Relaxed crystal structures

Mg8GaSb7F40 (P1), relaxed in r2SCAN:
{"group": "P1", "cell": {"a": 8.084, "b": 11.306, "c": 9.807, "alpha": 111.15, "beta": 75.74, "gamma": 76.55}, "sites": [["Mg", "1a", 0.3093, 0.9745, 0.0022], ["Mg", "1a", 0.1916, 0.0322, 0.5068], ["Mg", "1a", 0.454, 0.4767, 0.7202], ["Mg", "1a", 0.0271, 0.5181, 0.7777], ["Mg", "1a", 0.8073, 0.98, 0.5142], ["Mg", "1a", 0.7027, 0.0277, 0.9944], ["Mg", "1a", 0.9645, 0.4703, 0.2189], ["Mg", "1a", 0.5439, 0.5187, 0.267], ["Ga", "1a", 0.7688, 0.2865, 0.8378], ["Sb", "1a", 0.6947, 0.7204, 0.6376], ["Sb", "1a", 0.6606, 0.7799, 0.1722], ["Sb", "1a", 0.8327, 0.2282, 0.343], ["Sb", "1a", 0.3111, 0.2757, 0.3557], ["Sb", "1a", 0.1904, 0.7225, 0.1419], ["Sb", "1a", 0.1688, 0.7704, 0.6606], ["Sb", "1a", 0.3241, 0.2299, 0.8492], ["F", "1a", 0.7684, 0.3957, 0.2689], ["F", "1a", 0.7327, 0.6064, 0.2416], ["F", "1a", 0.5879, 0.8975, 0.8787], ["F", "1a", 0.916, 0.1256, 0.6486], ["F", "1a", 0.6083, 0.3257, 0.7436], ["F", "1a", 0.8631, 0.6721, 0.7447], ["F", "1a", 0.2994, 0.821, 0.8115], ["F", "1a", 0.2223, 0.1711, 0.6842], ["F", "1a", 0.8981, 0.3905, 0.7929], ["F", "1a", 0.6335, 0.5617, 0.6771], ["F", "1a", 0.4493, 0.9438, 0.3687], ["F", "1a", 0.051, 0.0676, 0.1459], ["F", "1a", 0.7285, 0.9194, 0.1144], ["F", "1a", 0.7641, 0.0879, 0.4017], ["F", "1a", 0.1058, 0.4256, 0.5499], ["F", "1a", 0.3983, 0.5834, 0.9471], ["F", "1a", 0.3426, 0.8488, 0.0977], ["F", "1a", 0.1527, 0.1538, 0.4073], ["F", "1a", 0.5457, 0.3521, 0.4963], ["F", "1a", 0.9324, 0.6478, 0.9993], ["F", "1a", 0.2568, 0.3997, 0.776], ["F", "1a", 0.2216, 0.6053, 0.7413], ["F", "1a", 0.0762, 0.9101, 0.395], ["F", "1a", 0.4245, 0.1087, 0.1079], ["F", "1a", 0.1307, 0.321, 0.2551], ["F", "1a", 0.3618, 0.6746, 0.2456], ["F", "1a", 0.7908, 0.8309, 0.3215], ["F", "1a", 0.7104, 0.1707, 0.1901], ["F", "1a", 0.3765, 0.4237, 0.2969], ["F", "1a", 0.1389, 0.5546, 0.1633], ["F", "1a", 0.9586, 0.9261, 0.8634], ["F", "1a", 0.5569, 0.0679, 0.6599], ["F", "1a", 0.2336, 0.9159, 0.6128], ["F", "1a", 0.2652, 0.0791, 0.8868], ["F", "1a", 0.6392, 0.4201, 0.0379], ["F", "1a", 0.909, 0.5794, 0.4435], ["F", "1a", 0.8491, 0.8489, 0.6005], ["F", "1a", 0.7061, 0.1643, 0.9089], ["F", "1a", 0.0468, 0.3349, -0.0028], ["F", "1a", 0.445, 0.6439, 0.4937]]}

LuMg8Sb7F40 (P1), no spin, relaxed in r2SCAN:
{"group": "P1", "cell": {"a": 7.946, "b": 11.438, "c": 9.875, "alpha": 111.22, "beta": 76.7, "gamma": 76.14}, "sites": [["Mg", "1a", 0.3093, 0.9745, 0.0022], ["Mg", "1a", 0.1891, 0.0256, 0.4986], ["Mg", "1a", 0.471, 0.4719, 0.7217], ["Mg", "1a", 0.0343, 0.5307, 0.774], ["Mg", "1a", 0.8045, 0.9819, 0.5079], ["Mg", "1a", 0.6961, 0.0251, 0.9982], ["Mg", "1a", 0.9595, 0.472, 0.2197], ["Mg", "1a", 0.5317, 0.5266, 0.278], ["Lu", "1a", 0.8214, 0.2814, 0.855], ["Sb", "1a", 0.6928, 0.7234, 0.6359], ["Sb", "1a", 0.662, 0.779, 0.1662], ["Sb", "1a", 0.8337, 0.2281, 0.3419], ["Sb", "1a", 0.308, 0.2816, 0.3589], ["Sb", "1a", 0.1889, 0.7194, 0.1375], ["Sb", "1a", 0.166, 0.776, 0.6631], ["Sb", "1a", 0.3296, 0.2308, 0.8425], ["F", "1a", 0.7577, 0.4073, 0.2874], ["F", "1a", 0.7321, 0.604, 0.2311], ["F", "1a", 0.5876, 0.8925, 0.8827], ["F", "1a", 0.9168, 0.1067, 0.6281], ["F", "1a", 0.618, 0.3277, 0.7545], ["F", "1a", 0.8747, 0.6769, 0.736], ["F", "1a", 0.3011, 0.8234, 0.8117], ["F", "1a", 0.1742, 0.1827, 0.7078], ["F", "1a", 0.8737, 0.4403, 0.8176], ["F", "1a", 0.6396, 0.5636, 0.6708], ["F", "1a", 0.4481, 0.9354, 0.3666], ["F", "1a", 0.0508, 0.0724, 0.1409], ["F", "1a", 0.7241, 0.9247, 0.1229], ["F", "1a", 0.767, 0.0848, 0.3902], ["F", "1a", 0.0972, 0.4218, 0.55], ["F", "1a", 0.4026, 0.5855, 0.9458], ["F", "1a", 0.3353, 0.8491, 0.0977], ["F", "1a", 0.1559, 0.1549, 0.4118], ["F", "1a", 0.551, 0.3474, 0.5002], ["F", "1a", 0.9404, 0.6618, 0.9957], ["F", "1a", 0.2627, 0.3947, 0.7668], ["F", "1a", 0.2383, 0.6005, 0.7302], ["F", "1a", 0.0794, 0.901, 0.3831], ["F", "1a", 0.4185, 0.1043, 0.115], ["F", "1a", 0.1294, 0.3247, 0.2521], ["F", "1a", 0.3605, 0.6737, 0.2449], ["F", "1a", 0.7906, 0.8282, 0.3196], ["F", "1a", 0.7067, 0.178, 0.1889], ["F", "1a", 0.3535, 0.4442, 0.3302], ["F", "1a", 0.1401, 0.5451, 0.148], ["F", "1a", 0.958, 0.9259, 0.8676], ["F", "1a", 0.5336, 0.086, 0.6446], ["F", "1a", 0.2267, 0.9222, 0.6184], ["F", "1a", 0.283, 0.0776, 0.8802], ["F", "1a", 0.6092, 0.4136, 0.0626], ["F", "1a", 0.9089, 0.5896, 0.4402], ["F", "1a", 0.835, 0.8609, 0.6047], ["F", "1a", 0.6893, 0.1463, 0.903], ["F", "1a", 0.0094, 0.3311, 0.0007], ["F", "1a", 0.4446, 0.6584, 0.4968]]}

Mg7GeSb8F40 (P1), relaxed in r2SCAN:
{"group": "P1", "cell": {"a": 8.133, "b": 11.584, "c": 9.865, "alpha": 109.78, "beta": 75.79, "gamma": 75.62}, "sites": [["Ge", "1a", 0.3153, 0.9926, 0.0166], ["Mg", "1a", 0.1897, 0.0251, 0.4961], ["Mg", "1a", 0.4589, 0.4775, 0.7233], ["Mg", "1a", 0.0266, 0.5334, 0.7858], ["Mg", "1a", 0.8184, 0.974, 0.4997], ["Mg", "1a", 0.7043, 0.034, 1.0035], ["Mg", "1a", 0.966, 0.4688, 0.2211], ["Mg", "1a", 0.5382, 0.5219, 0.2786], ["Sb", "1a", 0.8121, 0.2821, 0.858], ["Sb", "1a", 0.6903, 0.7204, 0.6381], ["Sb", "1a", 0.6658, 0.7799, 0.1736], ["Sb", "1a", 0.8224, 0.2336, 0.3483], ["Sb", "1a", 0.3011, 0.2868, 0.3733], ["Sb", "1a", 0.2, 0.7122, 0.1413], ["Sb", "1a", 0.1686, 0.7751, 0.6592], ["Sb", "1a", 0.3409, 0.2285, 0.8289], ["F", "1a", 0.7644, 0.3956, 0.2742], ["F", "1a", 0.7394, 0.5918, 0.2287], ["F", "1a", 0.5875, 0.9133, 0.8882], ["F", "1a", 0.9192, 0.1021, 0.6174], ["F", "1a", 0.6359, 0.3285, 0.757], ["F", "1a", 0.8603, 0.6758, 0.7439], ["F", "1a", 0.303, 0.8102, 0.7983], ["F", "1a", 0.2156, 0.1723, 0.6818], ["F", "1a", 0.855, 0.4507, 0.8391], ["F", "1a", 0.6308, 0.562, 0.6722], ["F", "1a", 0.4467, 0.9373, 0.3633], ["F", "1a", 0.0118, 0.1323, 0.1355], ["F", "1a", 0.7119, 0.9253, 0.1205], ["F", "1a", 0.8067, 0.066, 0.3638], ["F", "1a", 0.0923, 0.4219, 0.5646], ["F", "1a", 0.3885, 0.5629, 0.946], ["F", "1a", 0.3876, 0.7958, 0.0887], ["F", "1a", 0.1544, 0.1485, 0.3985], ["F", "1a", 0.5324, 0.3473, 0.5121], ["F", "1a", 0.9427, 0.6641, 0.9993], ["F", "1a", 0.26, 0.3963, 0.7714], ["F", "1a", 0.2291, 0.5979, 0.7288], ["F", "1a", 0.0931, 0.8928, 0.384], ["F", "1a", 0.4216, 0.1272, 0.1098], ["F", "1a", 0.1239, 0.3353, 0.274], ["F", "1a", 0.3635, 0.6588, 0.2485], ["F", "1a", 0.7905, 0.8287, 0.3245], ["F", "1a", 0.6813, 0.1833, 0.208], ["F", "1a", 0.364, 0.4376, 0.3337], ["F", "1a", 0.1333, 0.5547, 0.1743], ["F", "1a", 0.9568, 0.9277, 0.8625], ["F", "1a", 0.5607, 0.0806, 0.6312], ["F", "1a", 0.2291, 0.9197, 0.6155], ["F", "1a", 0.2953, 0.0706, 0.8714], ["F", "1a", 0.6064, 0.4114, 0.0559], ["F", "1a", 0.8913, 0.5824, 0.4471], ["F", "1a", 0.8375, 0.8465, 0.5937], ["F", "1a", 0.677, 0.1547, 0.9036], ["F", "1a", 0.067, 0.3368, 0.0013], ["F", "1a", 0.4468, 0.6535, 0.4955]]}

PbMg7Sb8F40 (P1), relaxed in r2SCAN:
{"group": "P1", "cell": {"a": 8.259, "b": 11.593, "c": 9.818, "alpha": 110.18, "beta": 76.17, "gamma": 75.29}, "sites": [["Pb", "1a", 0.2815, 0.9901, 0.0432], ["Mg", "1a", 0.1909, 0.0194, 0.4883], ["Mg", "1a", 0.4537, 0.4817, 0.7288], ["Mg", "1a", 0.0298, 0.5308, 0.78], ["Mg", "1a", 0.8172, 0.9736, 0.4976], ["Mg", "1a", 0.7023, 0.0338, 1.0012], ["Mg", "1a", 0.9593, 0.4675, 0.2236], ["Mg", "1a", 0.5372, 0.5218, 0.2777], ["Sb", "1a", 0.8166, 0.2807, 0.8516], ["Sb", "1a", 0.6869, 0.7279, 0.6462], ["Sb", "1a", 0.6689, 0.7748, 0.1663], ["Sb", "1a", 0.8104, 0.2395, 0.3559], ["Sb", "1a", 0.3062, 0.2846, 0.3643], ["Sb", "1a", 0.1911, 0.7044, 0.1446], ["Sb", "1a", 0.1644, 0.7733, 0.6589], ["Sb", "1a", 0.3378, 0.224, 0.8209], ["F", "1a", 0.7588, 0.3981, 0.2783], ["F", "1a", 0.733, 0.5953, 0.2315], ["F", "1a", 0.6023, 0.9082, 0.8824], ["F", "1a", 0.9225, 0.103, 0.6076], ["F", "1a", 0.6402, 0.3284, 0.7527], ["F", "1a", 0.8612, 0.6759, 0.7438], ["F", "1a", 0.2985, 0.8139, 0.7982], ["F", "1a", 0.2199, 0.1724, 0.6638], ["F", "1a", 0.8605, 0.448, 0.8299], ["F", "1a", 0.6149, 0.5749, 0.6912], ["F", "1a", 0.4472, 0.9217, 0.361], ["F", "1a", -0.0167, 0.14, 0.1326], ["F", "1a", 0.7017, 0.9289, 0.126], ["F", "1a", 0.8074, 0.066, 0.3616], ["F", "1a", 0.0957, 0.4281, 0.5563], ["F", "1a", 0.3817, 0.553, 0.9527], ["F", "1a", 0.3756, 0.791, 0.0864], ["F", "1a", 0.1708, 0.1183, 0.3599], ["F", "1a", 0.5329, 0.3548, 0.5126], ["F", "1a", 0.9437, 0.6598, 0.9992], ["F", "1a", 0.2589, 0.3985, 0.7639], ["F", "1a", 0.2243, 0.6052, 0.7368], ["F", "1a", 0.0886, 0.8872, 0.3808], ["F", "1a", 0.4328, 0.1424, 0.1131], ["F", "1a", 0.1237, 0.3298, 0.2685], ["F", "1a", 0.3582, 0.6562, 0.2499], ["F", "1a", 0.7896, 0.8265, 0.3184], ["F", "1a", 0.6666, 0.1899, 0.2217], ["F", "1a", 0.3713, 0.4278, 0.3189], ["F", "1a", 0.1248, 0.5551, 0.1876], ["F", "1a", 0.9573, 0.9249, 0.8694], ["F", "1a", 0.5624, 0.0769, 0.6248], ["F", "1a", 0.2166, 0.9197, 0.6151], ["F", "1a", 0.2858, 0.0757, 0.8552], ["F", "1a", 0.6155, 0.4117, 0.0525], ["F", "1a", 0.8809, 0.5813, 0.4511], ["F", "1a", 0.8375, 0.8462, 0.5916], ["F", "1a", 0.689, 0.1517, 0.8962], ["F", "1a", 0.0648, 0.3407, -0.0007], ["F", "1a", 0.4367, 0.6505, 0.4973]]}

TlMg8Sb7F40 (P1), no spin, relaxed in r2SCAN:
{"group": "P1", "cell": {"a": 7.971, "b": 11.434, "c": 9.864, "alpha": 111.36, "beta": 76.56, "gamma": 76.5}, "sites": [["Mg", "1a", 0.3093, 0.9745, 0.0022], ["Mg", "1a", 0.1943, 0.0265, 0.498], ["Mg", "1a", 0.467, 0.472, 0.7199], ["Mg", "1a", 0.034, 0.5292, 0.7738], ["Mg", "1a", 0.8097, 0.9792, 0.5071], ["Mg", "1a", 0.6973, 0.0224, 0.9992], ["Mg", "1a", 0.9594, 0.4692, 0.2152], ["Mg", "1a", 0.5298, 0.5268, 0.2807], ["Tl", "1a", 0.8106, 0.2827, 0.8598], ["Sb", "1a", 0.6939, 0.7221, 0.6354], ["Sb", "1a", 0.6635, 0.7776, 0.1653], ["Sb", "1a", 0.8336, 0.2272, 0.3409], ["Sb", "1a", 0.3048, 0.2825, 0.3589], ["Sb", "1a", 0.1907, 0.7179, 0.137], ["Sb", "1a", 0.1667, 0.7762, 0.6621], ["Sb", "1a", 0.338, 0.2272, 0.836], ["F", "1a", 0.7579, 0.4034, 0.2807], ["F", "1a", 0.7328, 0.5993, 0.2251], ["F", "1a", 0.5886, 0.8909, 0.8836], ["F", "1a", 0.9226, 0.1075, 0.6315], ["F", "1a", 0.607, 0.3215, 0.7465], ["F", "1a", 0.8754, 0.6746, 0.7346], ["F", "1a", 0.2996, 0.8242, 0.8122], ["F", "1a", 0.1997, 0.1767, 0.6913], ["F", "1a", 0.8653, 0.4423, 0.8204], ["F", "1a", 0.6374, 0.5635, 0.6705], ["F", "1a", 0.4516, 0.9356, 0.3646], ["F", "1a", 0.0504, 0.0717, 0.1401], ["F", "1a", 0.7292, 0.9222, 0.1222], ["F", "1a", 0.769, 0.0843, 0.392], ["F", "1a", 0.0916, 0.4189, 0.5505], ["F", "1a", 0.4033, 0.5849, 0.9448], ["F", "1a", 0.335, 0.8483, 0.0971], ["F", "1a", 0.157, 0.1528, 0.4066], ["F", "1a", 0.5509, 0.347, 0.4971], ["F", "1a", 0.9402, 0.6609, 0.9953], ["F", "1a", 0.2579, 0.3989, 0.7694], ["F", "1a", 0.2369, 0.6007, 0.7285], ["F", "1a", 0.0805, 0.9036, 0.3843], ["F", "1a", 0.42, 0.1025, 0.1157], ["F", "1a", 0.1304, 0.3237, 0.2488], ["F", "1a", 0.3593, 0.6744, 0.2467], ["F", "1a", 0.7916, 0.8255, 0.3191], ["F", "1a", 0.7073, 0.1748, 0.1878], ["F", "1a", 0.346, 0.4499, 0.3388], ["F", "1a", 0.1397, 0.5439, 0.1469], ["F", "1a", 0.9575, 0.9259, 0.8656], ["F", "1a", 0.5459, 0.0771, 0.6452], ["F", "1a", 0.229, 0.9216, 0.617], ["F", "1a", 0.2863, 0.0773, 0.8796], ["F", "1a", 0.586, 0.4141, 0.067], ["F", "1a", 0.9052, 0.5861, 0.4377], ["F", "1a", 0.8427, 0.8563, 0.6012], ["F", "1a", 0.683, 0.1431, 0.9012], ["F", "1a", 0.0114, 0.3274, -0.0065], ["F", "1a", 0.4478, 0.6596, 0.4975]]}

Mg8InSb7F40 (P1), relaxed in r2SCAN:
{"group": "P1", "cell": {"a": 7.97, "b": 11.405, "c": 9.834, "alpha": 111.65, "beta": 76.81, "gamma": 76.67}, "sites": [["Mg", "1a", 0.3093, 0.9745, 0.0022], ["Mg", "1a", 0.1952, 0.028, 0.4999], ["Mg", "1a", 0.4676, 0.4724, 0.7227], ["Mg", "1a", 0.0341, 0.5269, 0.7733], ["Mg", "1a", 0.8126, 0.9821, 0.5121], ["Mg", "1a", 0.7017, 0.0227, 0.9983], ["Mg", "1a", 0.9591, 0.4669, 0.2127], ["Mg", "1a", 0.5319, 0.5264, 0.279], ["In", "1a", 0.805, 0.2863, 0.8604], ["Sb", "1a", 0.6961, 0.7214, 0.6345], ["Sb", "1a", 0.6626, 0.7789, 0.1681], ["Sb", "1a", 0.8352, 0.2283, 0.3434], ["Sb", "1a", 0.3073, 0.2811, 0.3569], ["Sb", "1a", 0.1895, 0.7182, 0.1385], ["Sb", "1a", 0.168, 0.7739, 0.6613], ["Sb", "1a", 0.3375, 0.2279, 0.8388], ["F", "1a", 0.7575, 0.4033, 0.2816], ["F", "1a", 0.7332, 0.6015, 0.2285], ["F", "1a", 0.5898, 0.8909, 0.8832], ["F", "1a", 0.9245, 0.1153, 0.6391], ["F", "1a", 0.6072, 0.3232, 0.7545], ["F", "1a", 0.8762, 0.6742, 0.7354], ["F", "1a", 0.3029, 0.8231, 0.8111], ["F", "1a", 0.2119, 0.1747, 0.6857], ["F", "1a", 0.8774, 0.4284, 0.8066], ["F", "1a", 0.6375, 0.5644, 0.6732], ["F", "1a", 0.4525, 0.938, 0.3677], ["F", "1a", 0.0505, 0.0726, 0.1412], ["F", "1a", 0.7298, 0.9224, 0.1228], ["F", "1a", 0.7701, 0.0862, 0.3967], ["F", "1a", 0.096, 0.4209, 0.5476], ["F", "1a", 0.4039, 0.5869, 0.9476], ["F", "1a", 0.3321, 0.85, 0.0998], ["F", "1a", 0.1578, 0.152, 0.4049], ["F", "1a", 0.5522, 0.3471, 0.5], ["F", "1a", 0.9367, 0.6583, 0.996], ["F", "1a", 0.2597, 0.3991, 0.7721], ["F", "1a", 0.2362, 0.601, 0.7318], ["F", "1a", 0.0798, 0.9061, 0.387], ["F", "1a", 0.4231, 0.1038, 0.1126], ["F", "1a", 0.1315, 0.3216, 0.2459], ["F", "1a", 0.3559, 0.6755, 0.2503], ["F", "1a", 0.7921, 0.8276, 0.3217], ["F", "1a", 0.7069, 0.1743, 0.1916], ["F", "1a", 0.3521, 0.4451, 0.3299], ["F", "1a", 0.1401, 0.5404, 0.1427], ["F", "1a", 0.9609, 0.9221, 0.8665], ["F", "1a", 0.5516, 0.0792, 0.6537], ["F", "1a", 0.2281, 0.9208, 0.6171], ["F", "1a", 0.2853, 0.0767, 0.879], ["F", "1a", 0.5969, 0.4193, 0.0621], ["F", "1a", 0.908, 0.5849, 0.4367], ["F", "1a", 0.8455, 0.8578, 0.6042], ["F", "1a", 0.6975, 0.148, 0.9064], ["F", "1a", -0.0014, 0.322, -0.0118], ["F", "1a", 0.449, 0.6572, 0.4977]]}

Mg8AlSb7F40 (P1), relaxed in r2SCAN:
{"group": "P1", "cell": {"a": 8.087, "b": 11.274, "c": 9.767, "alpha": 111.05, "beta": 75.66, "gamma": 76.54}, "sites": [["Mg", "1a", 0.3093, 0.9745, 0.0022], ["Mg", "1a", 0.1894, 0.0346, 0.5104], ["Mg", "1a", 0.454, 0.4756, 0.7222], ["Mg", "1a", 0.0248, 0.5148, 0.7797], ["Mg", "1a", 0.8064, 0.9805, 0.516], ["Mg", "1a", 0.7037, 0.0306, 0.9923], ["Mg", "1a", 0.9636, 0.4715, 0.22], ["Mg", "1a", 0.5454, 0.5171, 0.2626], ["Al", "1a", 0.7664, 0.2878, 0.8373], ["Sb", "1a", 0.6945, 0.7198, 0.6386], ["Sb", "1a", 0.6593, 0.782, 0.173], ["Sb", "1a", 0.8329, 0.2285, 0.3437], ["Sb", "1a", 0.3115, 0.275, 0.3554], ["Sb", "1a", 0.1888, 0.7243, 0.1433], ["Sb", "1a", 0.1698, 0.7684, 0.66], ["Sb", "1a", 0.3238, 0.2301, 0.8527], ["F", "1a", 0.7676, 0.3966, 0.2704], ["F", "1a", 0.7324, 0.6064, 0.2409], ["F", "1a", 0.5877, 0.8985, 0.8787], ["F", "1a", 0.9133, 0.1352, 0.6551], ["F", "1a", 0.609, 0.328, 0.7533], ["F", "1a", 0.8613, 0.6711, 0.7468], ["F", "1a", 0.2995, 0.8192, 0.8121], ["F", "1a", 0.2267, 0.1714, 0.6837], ["F", "1a", 0.8957, 0.3852, 0.7957], ["F", "1a", 0.6346, 0.5593, 0.6768], ["F", "1a", 0.4483, 0.9451, 0.3705], ["F", "1a", 0.0506, 0.0669, 0.1462], ["F", "1a", 0.7264, 0.922, 0.1149], ["F", "1a", 0.7631, 0.0883, 0.4031], ["F", "1a", 0.1047, 0.4237, 0.5514], ["F", "1a", 0.397, 0.5856, 0.9486], ["F", "1a", 0.3428, 0.8503, 0.0997], ["F", "1a", 0.1537, 0.1526, 0.4053], ["F", "1a", 0.5462, 0.3501, 0.4986], ["F", "1a", 0.9322, 0.6479, 1.0003], ["F", "1a", 0.2565, 0.3998, 0.7802], ["F", "1a", 0.2214, 0.6031, 0.7407], ["F", "1a", 0.0738, 0.9127, 0.3992], ["F", "1a", 0.425, 0.1116, 0.1054], ["F", "1a", 0.1299, 0.3214, 0.2559], ["F", "1a", 0.3614, 0.6749, 0.2459], ["F", "1a", 0.7899, 0.8318, 0.3226], ["F", "1a", 0.7106, 0.1719, 0.1899], ["F", "1a", 0.3777, 0.4225, 0.2945], ["F", "1a", 0.1383, 0.5559, 0.1641], ["F", "1a", 0.959, 0.9261, 0.8629], ["F", "1a", 0.5582, 0.068, 0.6637], ["F", "1a", 0.2331, 0.9156, 0.6136], ["F", "1a", 0.2619, 0.0786, 0.8868], ["F", "1a", 0.6471, 0.4149, 0.0315], ["F", "1a", 0.9103, 0.5797, 0.4444], ["F", "1a", 0.8487, 0.8486, 0.6018], ["F", "1a", 0.7126, 0.1689, 0.9062], ["F", "1a", 0.0471, 0.3354, -0.0012], ["F", "1a", 0.4451, 0.6424, 0.4921]]}

Mg7SnSb8F40 (P1), relaxed in r2SCAN:
{"group": "P1", "cell": {"a": 8.195, "b": 11.576, "c": 9.818, "alpha": 109.62, "beta": 75.65, "gamma": 75.62}, "sites": [["Sn", "1a", 0.2891, 0.9865, 0.0358], ["Mg", "1a", 0.1897, 0.0233, 0.492], ["Mg", "1a", 0.4571, 0.4761, 0.7251], ["Mg", "1a", 0.0305, 0.5291, 0.7818], ["Mg", "1a", 0.8199, 0.9725, 0.4975], ["Mg", "1a", 0.7007, 0.0338, 1.0022], ["Mg", "1a", 0.9617, 0.4705, 0.2236], ["Mg", "1a", 0.5369, 0.5231, 0.2783], ["Sb", "1a", 0.8138, 0.2801, 0.8561], ["Sb", "1a", 0.6875, 0.7235, 0.6457], ["Sb", "1a", 0.6725, 0.777, 0.1672], ["Sb", "1a", 0.8169, 0.2376, 0.3496], ["Sb", "1a", 0.3009, 0.2867, 0.3706], ["Sb", "1a", 0.2021, 0.706, 0.1364], ["Sb", "1a", 0.1662, 0.7741, 0.6579], ["Sb", "1a", 0.3404, 0.2233, 0.8243], ["F", "1a", 0.7609, 0.398, 0.2749], ["F", "1a", 0.7356, 0.5953, 0.2305], ["F", "1a", 0.5904, 0.9101, 0.8902], ["F", "1a", 0.9212, 0.0993, 0.615], ["F", "1a", 0.6417, 0.3259, 0.7524], ["F", "1a", 0.8606, 0.6758, 0.7467], ["F", "1a", 0.2965, 0.8147, 0.8008], ["F", "1a", 0.2166, 0.1675, 0.6755], ["F", "1a", 0.8588, 0.4471, 0.8345], ["F", "1a", 0.6199, 0.5692, 0.6872], ["F", "1a", 0.4433, 0.9335, 0.3511], ["F", "1a", 0.0001, 0.1417, 0.1276], ["F", "1a", 0.7245, 0.9227, 0.117], ["F", "1a", 0.8058, 0.068, 0.3643], ["F", "1a", 0.0887, 0.4258, 0.5602], ["F", "1a", 0.3717, 0.5419, 0.9494], ["F", "1a", 0.4119, 0.7631, 0.0509], ["F", "1a", 0.156, 0.1449, 0.3905], ["F", "1a", 0.5388, 0.3517, 0.5093], ["F", "1a", 0.9483, 0.657, 0.999], ["F", "1a", 0.2634, 0.3885, 0.7558], ["F", "1a", 0.2288, 0.5995, 0.7328], ["F", "1a", 0.0933, 0.8924, 0.3783], ["F", "1a", 0.4252, 0.1316, 0.117], ["F", "1a", 0.1256, 0.3341, 0.2699], ["F", "1a", 0.3639, 0.6591, 0.247], ["F", "1a", 0.7884, 0.8287, 0.3229], ["F", "1a", 0.6767, 0.1857, 0.2118], ["F", "1a", 0.3667, 0.4349, 0.3266], ["F", "1a", 0.1193, 0.5664, 0.1944], ["F", "1a", 0.9556, 0.9303, 0.8606], ["F", "1a", 0.5618, 0.0754, 0.6275], ["F", "1a", 0.2304, 0.9153, 0.6089], ["F", "1a", 0.2914, 0.0714, 0.8686], ["F", "1a", 0.611, 0.4123, 0.0541], ["F", "1a", 0.8806, 0.58, 0.4523], ["F", "1a", 0.8394, 0.8442, 0.5919], ["F", "1a", 0.6752, 0.1555, 0.9024], ["F", "1a", 0.0679, 0.3424, 0.0009], ["F", "1a", 0.4414, 0.6526, 0.4975]]}

Mg7ZnSb8F40 (P1), relaxed in r2SCAN:
{"group": "P1", "cell": {"a": 8.07, "b": 11.423, "c": 9.832, "alpha": 110.2, "beta": 76.43, "gamma": 75.3}, "sites": [["Zn", "1a", 0.3083, 0.9763, 0.006], ["Mg", "1a", 0.1911, 0.0249, 0.4968], ["Mg", "1a", 0.4658, 0.4748, 0.7228], ["Mg", "1a", 0.0338, 0.5254, 0.7778], ["Mg", "1a", 0.8093, 0.9746, 0.5026], ["Mg", "1a", 0.694, 0.0264, 0.9978], ["Mg", "1a", 0.9654, 0.4749, 0.2232], ["Mg", "1a", 0.5341, 0.5252, 0.2771], ["Sb", "1a", 0.8101, 0.2771, 0.861], ["Sb", "1a", 0.69, 0.7237, 0.6396], ["Sb", "1a", 0.6651, 0.7772, 0.165], ["Sb", "1a", 0.8338, 0.2243, 0.3371], ["Sb", "1a", 0.3084, 0.2777, 0.3625], ["Sb", "1a", 0.1898, 0.7228, 0.1387], ["Sb", "1a", 0.1651, 0.7758, 0.6635], ["Sb", "1a", 0.3354, 0.2224, 0.8343], ["F", "1a", 0.7685, 0.3971, 0.267], ["F", "1a", 0.7315, 0.6027, 0.2331], ["F", "1a", 0.5882, 0.8987, 0.8811], ["F", "1a", 0.9162, 0.1034, 0.6181], ["F", "1a", 0.6325, 0.3255, 0.759], ["F", "1a", 0.8676, 0.6745, 0.7413], ["F", "1a", 0.2961, 0.8202, 0.8118], ["F", "1a", 0.2081, 0.1748, 0.6825], ["F", "1a", 0.8651, 0.4363, 0.8238], ["F", "1a", 0.6326, 0.566, 0.6787], ["F", "1a", 0.4499, 0.9326, 0.3621], ["F", "1a", 0.0466, 0.064, 0.1391], ["F", "1a", 0.7287, 0.9213, 0.1173], ["F", "1a", 0.7665, 0.0822, 0.3869], ["F", "1a", 0.0983, 0.4189, 0.5548], ["F", "1a", 0.397, 0.5794, 0.9464], ["F", "1a", 0.3496, 0.8455, 0.095], ["F", "1a", 0.1575, 0.1509, 0.4021], ["F", "1a", 0.5582, 0.3478, 0.5027], ["F", "1a", 0.9446, 0.6535, 0.9973], ["F", "1a", 0.2695, 0.3956, 0.7662], ["F", "1a", 0.2319, 0.6004, 0.7311], ["F", "1a", 0.0841, 0.8968, 0.3807], ["F", "1a", 0.4189, 0.109, 0.1189], ["F", "1a", 0.1308, 0.326, 0.2605], ["F", "1a", 0.3679, 0.674, 0.2402], ["F", "1a", 0.7939, 0.8251, 0.3157], ["F", "1a", 0.7063, 0.1765, 0.1855], ["F", "1a", 0.3661, 0.4346, 0.3221], ["F", "1a", 0.131, 0.5677, 0.1802], ["F", "1a", 0.9514, 0.9326, 0.8614], ["F", "1a", 0.5509, 0.0652, 0.6381], ["F", "1a", 0.2296, 0.9192, 0.6147], ["F", "1a", 0.2643, 0.0803, 0.8831], ["F", "1a", 0.6015, 0.4185, 0.0538], ["F", "1a", 0.8971, 0.5809, 0.4468], ["F", "1a", 0.8451, 0.8464, 0.5939], ["F", "1a", 0.6591, 0.1529, 0.9037], ["F", "1a", 0.0586, 0.3481, 0.0029], ["F", "1a", 0.4433, 0.6526, 0.4962]]}
